Relaxed structures from a DFT study of these cases:
- the reaction O-H* + Mo(NtBu)2(NMe2)2 → O-Mo(NtBu)(NHtBu)(NMe2)2* (Mo(NtBu)2(NMe2)2 = bis(tert-butylimido)bis(dimethylamido)molybdenum) on amorphous SiO2 with 4.1 OH per nm²
- the reaction O-H* + Mo(NtBu)2(NMe2)2 → O-Mo(NtBu)2(NMe2)* + HNMe2 (Mo(NtBu)2(NMe2)2 = bis(tert-butylimido)bis(dimethylamido)molybdenum) on amorphous SiO2 with 4.1 OH per nm²
- bis(tert-butylimido)bis(dimethylamido)molybdenum adsorbed on amorphous SiO2 with 4.1 OH per nm²

They can include metastable forms and reference structures, such as a clean host or a free molecule. Learned potentials proposed many of the starting structures, and made any amorphous part.

A slab (C12H42MoN4O60Si29), relaxed in r2SCAN+rVV10 with the first 34 atoms held:
148
Lattice="12.0481 0 0 -0.1842 12.0409 0 0 0 32.5" pbc="T T F"
H 6.495 8.504 6
H 1.397 2.37 6.221
H 5.891 4.253 6.189
H 11.44 11.547 6.236
O 0.269 11.59 6.618
O 0.771 2.226 6.933
O 8.161 3.645 7.092
H 10.634 4.226 7.212
Si 6.606 3.958 7.436
Si 6.571 8.685 7.449
Si 0.771 0.764 7.654
O 7.192 10.182 7.744
H 2.94 4.14 7.884
Si 9.444 3.98 8.027
O 5.941 2.668 8.148
O 7.549 7.546 8.092
O 5.076 8.57 8.086
O 2.237 0.405 8.21
O 6.488 5.182 8.481
O 9.145 0.083 8.704
O 11.695 0.874 8.784
O 9.067 5.368 8.81
O 3.884 10.753 8.875
O 9.703 2.679 8.951
Si 7.654 6.183 8.968
Si 7.948 10.878 9
Si 3.326 0.06 9.346
Si 10.2 1.178 9.301
Si 4.285 9.267 9.312
O 8.806 9.659 9.647
O 2.968 8.441 9.835
O 6.863 11.426 10.101
O 5.329 9.28 10.562
O 2.308 11.819 10.685
Si 3.018 4.298 9.327
O 3.025 5.893 9.462
O 4.47 1.163 9.66
Si 5.363 2.514 9.667
O 4.383 3.745 9.993
O 1.805 3.591 10.137
O 7.312 6.414 10.536
Si 2.846 7.021 10.573
O 6.522 2.615 10.81
O 10.346 1.098 10.9
Si 9.186 9.464 11.219
O 1.399 6.791 11.262
O 11.716 3.29 11.511
O 10.666 9.996 11.512
Si 1.28 3.321 11.647
O 4.125 7.034 11.588
O 8.989 7.951 11.708
Si 7.108 11.494 11.705
O 9.033 3.19 11.758
Si 10.445 2.379 11.895
Si 4.963 8.402 11.912
O 7.976 0.861 12.034
Si 7.611 2.432 12
Si 7.653 7.066 11.971
Si 1.992 0.286 12.132
O 8.163 10.351 12.107
O 1.929 1.922 12.203
O 0.314 11.797 12.352
O 6.402 7.982 12.501
O 1.672 4.581 12.62
Si 1.147 6.132 12.731
O 5.865 11.352 12.735
Si 11.425 10.578 12.812
O 3.986 9.273 12.856
O 7.931 6.024 13.167
O 11.694 6.186 13.313
O 0.26 9.34 13.345
O 2.738 11.628 13.272
O 10.726 1.852 13.385
O 7.13 2.753 13.513
H 3.762 3.627 13.58
O 1.967 7.172 13.697
O 10.379 11.233 13.892
Si 3.361 10.283 13.956
H 4.29 5.844 14.216
Si 1.163 8.445 14.355
Si 5.955 11.289 14.384
Si 10.336 0.714 14.461
H 7.996 10.366 14.509
C 3.707 3.254 14.605
H 2.867 2.568 14.684
Si 8.314 6.409 14.721
O 9.717 7.231 14.685
O 8.786 0.975 14.827
H 4.633 2.715 14.823
Si 7.418 1.869 14.872
Si 11.192 6.553 14.861
O 2.295 9.477 14.884
O 7.108 10.248 14.869
O 4.556 10.72 14.94
O 6.265 0.736 14.979
H 5.523 5.043 15.214
C 4.502 5.441 15.212
H 7.025 8.203 15.175
O 7.142 7.274 15.423
O 0.15 7.763 15.41
N 3.553 4.377 15.526
O 8.557 5.055 15.589
O 11.309 0.859 15.75
H 9.542 4.974 15.804
O 11.157 5.298 15.817
H 4.441 6.255 15.933
H 11.562 1.755 15.989
H 7.718 3.71 16.036
H 2.725 0.227 16.116
O 7.314 2.816 16.155
H 0.252 5.147 16.846
H 1.266 0.12 17.109
C 2.355 0.079 17.131
H 4.883 1.144 17.099
Mo 2.792 4.168 17.293
H 1.732 7.042 17.402
N 2.584 2.447 17.507
H 2.483 11.128 17.464
N 0.9 5.121 17.713
H 6.415 5.532 17.732
C 4.461 1.039 18.099
C 2.935 1.154 18.055
C 1.089 6.532 18.117
H 0.123 7.042 18.131
H 11.925 3.403 18.378
H 6.372 3.879 18.359
N 3.907 4.881 18.424
H 4.751 0.064 18.496
C 6.307 4.931 18.637
H 4.885 1.819 18.734
C 0.113 4.402 18.738
H 4.926 7.307 18.703
H 11.232 4.946 18.929
H 1.552 6.568 19.103
C 4.972 5.231 19.328
H 7.133 5.172 19.31
H 1.256 1.137 19.43
C 2.342 1.036 19.461
C 4.86 6.731 19.627
H 0.684 4.321 19.665
H 2.584 0.06 19.888
H 2.75 1.812 20.112
H 3.912 6.958 20.117
H 5.673 7.041 20.287
H 4.923 3.354 20.415
C 4.838 4.422 20.621
H 3.869 4.609 21.09
H 5.624 4.702 21.325

A slab (C12H42MoN4O60Si29), relaxed in r2SCAN+rVV10 with the first 34 atoms held:
148
Lattice="12.0481 0 0 -0.1842 12.0409 0 0 0 32.5" pbc="T T F"
H 6.495 8.504 6
H 1.397 2.37 6.221
H 5.891 4.253 6.189
H 11.44 11.547 6.236
O 0.269 11.59 6.618
O 0.771 2.226 6.933
O 8.161 3.645 7.092
H 10.634 4.226 7.212
Si 6.606 3.958 7.436
Si 6.571 8.685 7.449
Si 0.771 0.764 7.654
O 7.192 10.182 7.744
H 2.94 4.14 7.884
Si 9.444 3.98 8.027
O 5.941 2.668 8.148
O 7.549 7.546 8.092
O 5.076 8.57 8.086
O 2.237 0.405 8.21
O 6.488 5.182 8.481
O 9.145 0.083 8.704
O 11.695 0.874 8.784
O 9.067 5.368 8.81
O 3.884 10.753 8.875
O 9.703 2.679 8.951
Si 7.654 6.183 8.968
Si 7.948 10.878 9
Si 3.326 0.06 9.346
Si 10.2 1.178 9.301
Si 4.285 9.267 9.312
O 8.806 9.659 9.647
O 2.968 8.441 9.835
O 6.863 11.426 10.101
O 5.329 9.28 10.562
O 2.308 11.819 10.685
Si 3.02 4.298 9.331
O 3.03 5.893 9.462
O 4.472 1.162 9.662
Si 5.368 2.512 9.67
O 4.385 3.742 9.995
O 1.808 3.6 10.156
O 7.307 6.415 10.532
Si 2.852 7.021 10.575
O 6.535 2.616 10.807
O 10.357 1.096 10.901
Si 9.193 9.456 11.212
O 1.414 6.781 11.278
O 11.727 3.28 11.546
O 10.685 9.971 11.475
O 4.135 7.037 11.584
Si 1.291 3.323 11.668
O 8.992 7.944 11.701
Si 7.116 11.489 11.705
O 9.05 3.175 11.792
Si 10.461 2.358 11.922
Si 4.969 8.404 11.914
O 7.991 0.855 12.02
Si 7.619 2.424 12.002
Si 7.653 7.064 11.967
Si 1.998 0.287 12.133
O 8.175 10.347 12.105
O 1.945 1.922 12.216
O 0.32 11.79 12.346
O 6.409 7.988 12.499
O 1.686 4.576 12.649
O 5.88 11.357 12.744
Si 1.161 6.13 12.752
Si 11.444 10.549 12.775
O 3.993 9.274 12.861
O 7.928 6.016 13.155
O 11.705 6.203 13.322
O 0.292 9.324 13.312
O 2.747 11.634 13.27
O 10.755 1.805 13.405
O 7.12 2.727 13.511
H 4.152 5.179 13.533
O 1.981 7.169 13.717
O 10.373 11.175 13.848
Si 3.366 10.29 13.954
H 3.434 2.91 14.113
Si 10.331 0.65 14.444
Si 1.176 8.445 14.36
H 7.962 10.291 14.419
Si 5.96 11.288 14.395
C 4.439 5.332 14.578
H 5.488 5.031 14.685
Si 8.31 6.414 14.708
O 9.7 7.263 14.655
O 8.784 0.93 14.795
H 4.341 6.385 14.827
Si 7.433 1.85 14.871
Si 11.178 6.597 14.858
O 2.292 9.498 14.883
O 7.108 10.234 14.865
O 4.555 10.727 14.944
O 6.273 0.726 15.01
C 3.741 3.099 15.147
H 7.014 8.203 15.17
H 4.777 2.778 15.275
N 3.601 4.52 15.446
O 7.131 7.271 15.403
O 0.135 7.804 15.41
O 8.566 5.063 15.572
O 11.278 0.799 15.755
H 3.112 2.49 15.8
H 9.559 5.002 15.791
O 11.115 5.352 15.818
H 7.773 3.711 16
O 7.381 2.812 16.144
H 11.279 12.032 16.237
H 0.849 2.736 16.416
H 0.196 4.991 16.738
H 4.724 8.596 16.657
Mo 2.909 4.937 17.2
H 2.372 9.178 17.341
H 11.493 2.951 17.446
C 0.525 3.104 17.388
N 0.827 4.545 17.502
N 3.155 6.638 17.516
H 5.693 7.483 17.628
H 4.968 1.628 17.731
C 4.93 8.26 17.674
H 1.026 2.548 18.181
H 6.327 3.657 18.243
H 5.317 9.108 18.242
C 3.651 7.731 18.327
N 3.671 3.897 18.375
C 2.578 8.826 18.351
H 3.501 1.259 18.66
C 4.515 1.661 18.722
C 0.334 5.088 18.783
H 0.469 6.168 18.787
H 1.651 8.449 18.787
H 11.318 4.859 18.887
H 2.928 9.669 18.951
C 4.493 3.101 19.251
C 5.916 3.669 19.252
H 5.099 1.023 19.39
H 0.885 4.65 19.616
H 5.925 4.691 19.631
H 4.679 6.447 19.733
C 3.933 7.241 19.748
H 6.555 3.056 19.892
H 3.023 6.85 20.207
H 4.308 8.063 20.362
H 2.876 2.748 20.656
C 3.892 3.148 20.66
H 3.861 4.175 21.025
H 4.495 2.55 21.347

A slab (C12H42MoN4O60Si29), relaxed in r2SCAN+rVV10 with the first 34 atoms held:
148
Lattice="12.0481 0 0 -0.1842 12.0409 0 0 0 32.5" pbc="T T F"
H 6.495 8.504 6
H 1.397 2.37 6.221
H 5.891 4.253 6.189
H 11.44 11.547 6.236
O 0.269 11.59 6.618
O 0.771 2.226 6.933
O 8.161 3.645 7.092
H 10.634 4.226 7.212
Si 6.606 3.958 7.436
Si 6.571 8.685 7.449
Si 0.771 0.764 7.654
O 7.192 10.182 7.744
H 2.94 4.14 7.884
Si 9.444 3.98 8.027
O 5.941 2.668 8.148
O 7.549 7.546 8.092
O 5.076 8.57 8.086
O 2.237 0.405 8.21
O 6.488 5.182 8.481
O 9.145 0.083 8.704
O 11.695 0.874 8.784
O 9.067 5.368 8.81
O 3.884 10.753 8.875
O 9.703 2.679 8.951
Si 7.654 6.183 8.968
Si 7.948 10.878 9
Si 3.326 0.06 9.346
Si 10.2 1.178 9.301
Si 4.285 9.267 9.312
O 8.806 9.659 9.647
O 2.968 8.441 9.835
O 6.863 11.426 10.101
O 5.329 9.28 10.562
O 2.308 11.819 10.685
Si 3.013 4.297 9.33
O 3.003 5.892 9.47
O 4.472 1.166 9.662
Si 5.368 2.517 9.676
O 4.381 3.748 9.989
O 1.799 3.596 10.148
O 7.311 6.419 10.533
Si 2.846 7.024 10.58
O 6.516 2.63 10.837
O 10.352 1.091 10.901
Si 9.196 9.468 11.213
O 1.405 6.799 11.295
O 11.716 3.282 11.543
O 10.69 9.974 11.483
O 4.129 7.033 11.585
Si 1.282 3.313 11.657
O 8.995 7.955 11.709
Si 7.112 11.49 11.705
O 9.044 3.179 11.777
Si 10.45 2.356 11.915
Si 4.956 8.407 11.913
O 7.971 0.861 12.025
Si 7.615 2.432 12.025
Si 7.646 7.085 11.96
Si 2.004 0.283 12.135
O 8.187 10.363 12.103
O 1.928 1.914 12.199
O 0.33 11.775 12.349
O 6.403 8.005 12.488
O 1.672 4.571 12.64
O 5.873 11.334 12.734
Si 1.167 6.122 12.755
O 3.962 9.267 12.848
Si 11.45 10.546 12.786
O 7.921 6.052 13.164
O 0.279 9.294 13.31
O 2.753 11.632 13.272
O 10.734 1.808 13.4
O 11.705 6.152 13.361
O 7.187 2.737 13.559
H 4.5 2.525 13.745
O 1.967 7.15 13.744
H 5.562 4.701 13.892
O 10.407 11.174 13.878
Si 3.367 10.288 13.957
H 3.951 5.377 14.166
H 2.892 3.02 14.287
Si 1.183 8.452 14.364
Si 5.961 11.284 14.387
Si 10.35 0.655 14.459
C 3.887 2.728 14.636
H 8.023 10.438 14.555
C 4.83 4.954 14.672
Si 8.212 6.491 14.717
O 9.68 7.216 14.722
O 8.786 0.843 14.794
Si 11.169 6.635 14.84
Si 7.467 1.816 14.899
O 2.286 9.502 14.888
O 7.128 10.247 14.862
O 4.57 10.698 14.933
O 6.279 0.723 14.98
H 7.046 8.407 15.102
H 3.802 1.804 15.209
H 5.25 5.723 15.318
O 7.1 7.465 15.333
N 4.483 3.775 15.445
O 0.125 7.797 15.412
O 8.29 5.157 15.638
O 11.319 0.908 15.73
H 9.191 4.951 15.936
O 11.045 5.372 15.858
H 7.526 3.661 16.122
O 7.55 2.692 16.228
H 11.814 4.877 16.158
H 11.281 0.303 16.473
H 0.882 3.319 16.459
H 1.695 5.931 16.525
Mo 4.214 3.762 17.388
H 5.603 11.943 17.408
C 1.24 3.351 17.507
C 1.924 5.658 17.57
H 3.897 11.547 17.633
H 1.554 2.335 17.747
N 2.333 4.277 17.696
H 6.226 7.424 17.675
H 2.72 6.323 17.902
N 4.367 2.118 18.01
H 0.385 3.614 18.147
N 5.169 5.033 18.135
H 7.818 5.519 18.113
H 1.023 5.859 18.168
C 4.815 11.825 18.152
C 5.828 7.287 18.681
H 4.79 7.626 18.694
H 6.88 1.703 18.795
H 5.093 11.016 18.832
C 4.81 1.094 18.924
C 7.376 5.355 19.096
C 5.914 5.811 19.092
H 7.443 4.293 19.334
H 6.401 7.908 19.375
H 2.787 0.61 19.543
C 6.135 1.51 19.569
H 7.947 5.92 19.836
C 3.731 0.915 19.999
H 6.504 0.722 20.232
H 6 2.422 20.152
H 3.569 1.853 20.533
C 5.292 5.619 20.48
H 4.24 5.906 20.465
H 4.031 0.147 20.716
H 5.357 4.573 20.785
H 5.812 6.232 21.219

A slab (C12H42MoN4O60Si29), relaxed in r2SCAN+rVV10 with the first 34 atoms held:
148
Lattice="12.0481 0 0 -0.1842 12.0409 0 0 0 32.5" pbc="T T F"
H 6.495 8.504 6
H 1.397 2.37 6.221
H 5.891 4.253 6.189
H 11.44 11.547 6.236
O 0.269 11.59 6.618
O 0.771 2.226 6.933
O 8.161 3.645 7.092
H 10.634 4.226 7.212
Si 6.606 3.958 7.436
Si 6.571 8.685 7.449
Si 0.771 0.764 7.654
O 7.192 10.182 7.744
H 2.94 4.14 7.884
Si 9.444 3.98 8.027
O 5.941 2.668 8.148
O 7.549 7.546 8.092
O 5.076 8.57 8.086
O 2.237 0.405 8.21
O 6.488 5.182 8.481
O 9.145 0.083 8.704
O 11.695 0.874 8.784
O 9.067 5.368 8.81
O 3.884 10.753 8.875
O 9.703 2.679 8.951
Si 7.654 6.183 8.968
Si 7.948 10.878 9
Si 3.326 0.06 9.346
Si 10.2 1.178 9.301
Si 4.285 9.267 9.312
O 8.806 9.659 9.647
O 2.968 8.441 9.835
O 6.863 11.426 10.101
O 5.329 9.28 10.562
O 2.308 11.819 10.685
Si 3.014 4.292 9.331
O 2.999 5.887 9.469
O 4.47 1.165 9.661
Si 5.367 2.514 9.67
O 4.386 3.748 9.989
O 1.807 3.578 10.149
O 7.319 6.419 10.535
Si 2.846 7.022 10.576
O 6.528 2.614 10.814
O 10.347 1.092 10.902
Si 9.199 9.469 11.213
O 1.403 6.802 11.288
O 11.727 3.271 11.546
O 10.685 9.994 11.49
O 4.133 7.029 11.578
Si 1.293 3.311 11.664
O 9.003 7.955 11.712
Si 7.109 11.487 11.705
O 9.041 3.177 11.772
Si 10.45 2.357 11.92
Si 4.966 8.397 11.91
Si 7.611 2.431 12.013
Si 7.66 7.077 11.964
Si 2.007 0.285 12.137
O 7.965 0.856 12.054
O 8.174 10.351 12.1
O 1.954 1.92 12.225
O 0.33 11.795 12.371
O 6.41 7.988 12.494
O 1.691 4.58 12.628
O 5.865 11.319 12.727
Si 1.173 6.127 12.751
Si 11.415 10.587 12.804
O 3.979 9.254 12.856
O 7.946 6.035 13.16
O 2.77 11.622 13.256
O 10.719 1.829 13.408
O 11.717 6.144 13.365
O 0.237 9.335 13.351
O 7.132 2.762 13.524
O 1.963 7.18 13.724
O 10.334 11.23 13.845
Si 3.378 10.281 13.952
Si 1.172 8.474 14.357
Si 5.965 11.274 14.377
Si 10.332 0.694 14.498
H 2.878 3.26 14.526
H 8.019 10.381 14.492
Si 8.276 6.419 14.717
O 9.721 7.174 14.734
O 8.787 1.011 14.878
Si 7.393 1.868 14.883
Si 11.221 6.605 14.866
O 2.289 9.51 14.883
O 7.136 10.25 14.86
O 4.575 10.693 14.94
O 6.255 0.722 14.955
H 2.291 0.972 15.25
H 7.021 8.249 15.153
O 7.135 7.319 15.398
O 0.151 7.797 15.424
C 2.935 3.589 15.569
H 2.57 4.613 15.635
O 8.445 5.051 15.589
O 11.318 0.71 15.754
H 3.992 3.571 15.869
H 9.363 4.915 15.886
O 11.205 5.345 15.882
H 7.554 3.704 16.074
O 7.228 2.788 16.183
C 2.519 1.316 16.264
H 3.591 1.168 16.448
N 2.141 2.712 16.41
H 11.345 1.408 16.46
H 11.876 5.221 16.614
H 1.951 0.68 16.948
H 2.007 7.061 16.987
H 9.334 2.312 17.7
H 10.206 3.856 17.655
H 11.654 7.292 17.852
Mo 1.135 3.14 18.014
N 0.889 4.907 18.036
H 3.221 6.258 17.995
C 2.312 6.862 18.014
N 11.413 2.179 18.053
C 10.143 2.894 18.158
H 10.498 0.317 18.419
H 2.536 7.816 18.496
H 0.203 0.326 18.618
C 11.346 0.911 18.779
H 4.64 2.317 18.838
C 1.201 6.128 18.774
C -0.064 6.991 18.845
H 3.254 0.221 19.139
H 9.872 3.074 19.207
H 11.178 6.442 19.334
N 2.044 2.602 19.397
H 0.137 7.897 19.421
H 11.225 1.077 19.858
C 4.414 2.595 19.869
H 4.437 3.683 19.943
C 3.022 0.526 20.161
H 2.581 5.196 20.154
C 1.676 5.802 20.188
C 3.041 2.055 20.283
H 2.04 0.134 20.43
H 5.191 2.186 20.518
H 0.913 5.244 20.735
H 1.892 6.726 20.728
H 3.766 0.087 20.829
C 2.714 2.465 21.723
H 2.727 3.549 21.828
H 1.724 2.102 22.003
H 3.448 2.04 22.411

A slab (C12H42MoN4O60Si29), relaxed in r2SCAN+rVV10 with the first 34 atoms held:
148
Lattice="12.0481 0 0 -0.1842 12.0409 0 0 0 32.5" pbc="T T F"
H 6.495 8.504 6
H 1.397 2.37 6.221
H 5.891 4.253 6.189
H 11.44 11.547 6.236
O 0.269 11.59 6.618
O 0.771 2.226 6.933
O 8.161 3.645 7.092
H 10.634 4.226 7.212
Si 6.606 3.958 7.436
Si 6.571 8.685 7.449
Si 0.771 0.764 7.654
O 7.192 10.182 7.744
H 2.94 4.14 7.884
Si 9.444 3.98 8.027
O 5.941 2.668 8.148
O 7.549 7.546 8.092
O 5.076 8.57 8.086
O 2.237 0.405 8.21
O 6.488 5.182 8.481
O 9.145 0.083 8.704
O 11.695 0.874 8.784
O 9.067 5.368 8.81
O 3.884 10.753 8.875
O 9.703 2.679 8.951
Si 7.654 6.183 8.968
Si 7.948 10.878 9
Si 3.326 0.06 9.346
Si 10.2 1.178 9.301
Si 4.285 9.267 9.312
O 8.806 9.659 9.647
O 2.968 8.441 9.835
O 6.863 11.426 10.101
O 5.329 9.28 10.562
O 2.308 11.819 10.685
Si 3.011 4.296 9.328
O 3.005 5.892 9.466
O 4.471 1.163 9.66
Si 5.364 2.515 9.669
O 4.379 3.745 9.989
O 1.795 3.593 10.139
O 7.321 6.422 10.535
Si 2.847 7.023 10.576
O 6.529 2.622 10.806
O 10.35 1.098 10.903
Si 9.198 9.475 11.215
O 1.404 6.797 11.288
O 10.681 10.008 11.5
O 11.73 3.277 11.56
O 4.133 7.03 11.579
Si 1.299 3.315 11.657
O 9.003 7.962 11.715
Si 7.107 11.491 11.704
O 9.04 3.181 11.775
Si 10.45 2.362 11.922
Si 4.964 8.4 11.911
O 7.96 0.863 12.046
Si 7.607 2.437 12.008
Si 7.659 7.082 11.965
Si 2.012 0.287 12.138
O 8.175 10.359 12.103
O 1.962 1.92 12.195
O 0.336 11.798 12.384
O 6.408 7.992 12.495
O 1.713 4.577 12.625
O 5.864 11.318 12.726
Si 1.185 6.121 12.754
Si 11.416 10.592 12.815
O 3.972 9.258 12.85
O 7.947 6.04 13.16
O 2.776 11.632 13.262
O 10.713 1.832 13.413
O 11.734 6.117 13.381
O 0.227 9.331 13.359
O 7.116 2.77 13.513
O 1.966 7.185 13.721
O 10.348 11.239 13.87
Si 3.376 10.283 13.951
Si 1.17 8.472 14.36
Si 5.959 11.278 14.376
Si 10.304 0.705 14.503
H 8.023 10.41 14.508
H 1.186 2.549 14.611
Si 8.28 6.421 14.717
O 9.733 7.158 14.737
O 8.751 1 14.848
O 6.224 0.733 14.944
Si 7.366 1.873 14.871
H 2.903 2.913 14.88
Si 11.23 6.587 14.878
O 2.284 9.514 14.88
O 7.138 10.268 14.866
O 4.577 10.681 14.939
H 7.036 8.264 15.147
C 1.901 2.985 15.321
O 7.15 7.336 15.396
O 0.156 7.785 15.428
H 1.656 4.037 15.455
O 8.431 5.053 15.591
H 1.846 0.356 15.747
O 11.248 0.766 15.794
H 9.342 4.909 15.904
O 11.198 5.33 15.899
H 7.537 3.71 16.062
H 3.456 0.979 16.189
O 7.225 2.789 16.174
C 2.402 0.941 16.491
H 11.179 1.456 16.496
N 1.843 2.277 16.584
H 11.869 5.15 16.615
H 1.989 6.753 16.748
H 2.328 0.421 17.446
H 3.264 5.945 17.669
C 2.397 6.603 17.746
H 9.09 2.616 17.863
H 10.125 4.058 17.927
H 11.746 7.171 17.874
N 0.886 4.745 18.063
H 2.726 7.571 18.13
N 11.14 2.235 18.193
Mo 0.963 2.962 18.171
H 10.05 0.438 18.37
C 9.955 3.072 18.356
H 11.789 0.271 18.616
C 1.345 5.987 18.676
C 10.934 0.923 18.802
C 0.143 6.925 18.837
H 0.462 7.859 19.306
H 9.705 3.203 19.418
H 3.623 0.376 19.456
H 11.431 6.461 19.468
N 1.799 2.366 19.578
H 10.784 1.008 19.886
H 2.84 5.072 19.935
C 1.972 5.721 20.042
H 1.861 11.789 19.973
H 4.362 2.707 20.185
C 2.912 0.336 20.283
H 2.291 6.662 20.496
C 2.483 1.752 20.688
H 1.258 5.233 20.708
C 3.719 2.577 21.056
H 3.205 11.872 21.125
H 3.43 3.56 21.428
H 0.649 1.079 21.631
H 4.288 2.066 21.836
C 1.519 1.689 21.878
H 1.177 2.691 22.141
H 2.019 1.25 22.744

A slab (C12H42MoN4O60Si29), relaxed in r2SCAN+rVV10 with the first 34 atoms held:
148
Lattice="12.0481 0 0 -0.1842 12.0409 0 0 0 32.5" pbc="T T F"
H 6.495 8.504 6
H 1.397 2.37 6.221
H 5.891 4.253 6.189
H 11.44 11.547 6.236
O 0.269 11.59 6.618
O 0.771 2.226 6.933
O 8.161 3.645 7.092
H 10.634 4.226 7.212
Si 6.606 3.958 7.436
Si 6.571 8.685 7.449
Si 0.771 0.764 7.654
O 7.192 10.182 7.744
H 2.94 4.14 7.884
Si 9.444 3.98 8.027
O 5.941 2.668 8.148
O 7.549 7.546 8.092
O 5.076 8.57 8.086
O 2.237 0.405 8.21
O 6.488 5.182 8.481
O 9.145 0.083 8.704
O 11.695 0.874 8.784
O 9.067 5.368 8.81
O 3.884 10.753 8.875
O 9.703 2.679 8.951
Si 7.654 6.183 8.968
Si 7.948 10.878 9
Si 3.326 0.06 9.346
Si 10.2 1.178 9.301
Si 4.285 9.267 9.312
O 8.806 9.659 9.647
O 2.968 8.441 9.835
O 6.863 11.426 10.101
O 5.329 9.28 10.562
O 2.308 11.819 10.685
Si 3.006 4.295 9.332
O 3.002 5.89 9.472
O 4.472 1.165 9.663
Si 5.365 2.518 9.672
O 4.376 3.746 9.989
O 1.795 3.592 10.154
O 7.313 6.415 10.535
Si 2.85 7.024 10.58
O 6.521 2.644 10.821
O 10.361 1.095 10.9
Si 9.2 9.467 11.212
O 1.412 6.799 11.301
O 10.701 9.957 11.478
O 11.723 3.278 11.573
O 4.132 7.036 11.587
Si 1.29 3.31 11.669
O 8.996 7.954 11.706
Si 7.121 11.496 11.706
O 9.051 3.185 11.784
Si 10.451 2.351 11.926
Si 4.962 8.408 11.913
O 7.983 0.872 11.991
Si 7.616 2.439 12.007
Si 7.649 7.084 11.96
Si 2.006 0.28 12.137
O 8.194 10.368 12.1
O 1.935 1.911 12.211
O 0.337 11.764 12.349
O 6.408 8.006 12.487
O 1.692 4.569 12.646
Si 1.186 6.118 12.761
Si 11.462 10.528 12.781
O 5.891 11.362 12.754
O 3.982 9.274 12.855
O 7.922 6.059 13.174
O 0.296 9.28 13.309
O 2.759 11.631 13.271
O 10.718 1.786 13.409
O 11.721 6.154 13.36
O 7.155 2.732 13.532
O 1.989 7.145 13.748
H 4.198 2.451 13.764
H 5.276 4.642 13.816
O 10.413 11.147 13.866
Si 3.378 10.292 13.958
Si 10.316 0.61 14.448
Si 1.205 8.447 14.367
Si 5.962 11.316 14.407
H 2.792 3.101 14.632
O 8.738 0.797 14.719
H 3.908 5.343 14.699
Si 8.232 6.523 14.715
O 9.704 7.233 14.697
H 8.027 10.514 14.688
C 3.79 2.657 14.765
C 4.86 4.802 14.82
Si 11.189 6.648 14.834
Si 7.461 1.825 14.871
O 2.304 9.499 14.891
O 7.117 10.275 14.9
O 4.57 10.718 14.942
O 6.254 0.754 15.017
H 7.065 8.445 15.094
H 3.679 1.694 15.27
O 7.126 7.504 15.331
H 5.535 5.441 15.386
O 0.158 7.786 15.423
N 4.678 3.533 15.5
O 8.311 5.21 15.668
O 11.214 0.697 15.786
O 11.088 5.381 15.857
H 9.21 5.007 15.971
H 7.607 3.676 16.086
O 7.723 2.711 16.172
H 11.172 1.492 16.322
H 11.827 5.18 16.439
H 0.763 3.196 16.492
H 1.571 5.585 17.209
H 5.592 7.145 17.248
Mo 4.615 3.327 17.472
H 4.664 11.613 17.526
H 3.439 0.639 17.556
C 0.621 2.965 17.552
H 0.812 1.898 17.685
H 11.634 3.179 17.841
N 5.261 1.567 18.05
N 2.933 3.465 17.966
C 4.383 0.414 18.053
H 7.073 0.504 18.107
N 5.618 4.605 18.131
H 7.755 6.197 18.098
H 4.072 6.796 18.094
C 1.351 5.276 18.237
C 5.14 6.984 18.226
C 1.609 3.774 18.407
H 0.32 5.538 18.498
C 6.535 1.278 18.673
H 7.157 2.168 18.701
H 5.264 7.894 18.819
C 5.8 5.794 18.932
H 2.014 5.852 18.884
H 4.16 0.087 19.08
C 7.305 6.044 19.079
H 7.784 5.188 19.556
H 6.392 0.9 19.696
H 7.484 6.932 19.69
C 1.451 3.38 19.881
H 1.652 2.315 20.006
H 0.439 3.592 20.233
H 4.096 5.38 20.196
C 5.164 5.572 20.307
H 2.16 3.936 20.496
H 5.617 4.711 20.801
H 5.301 6.453 20.938
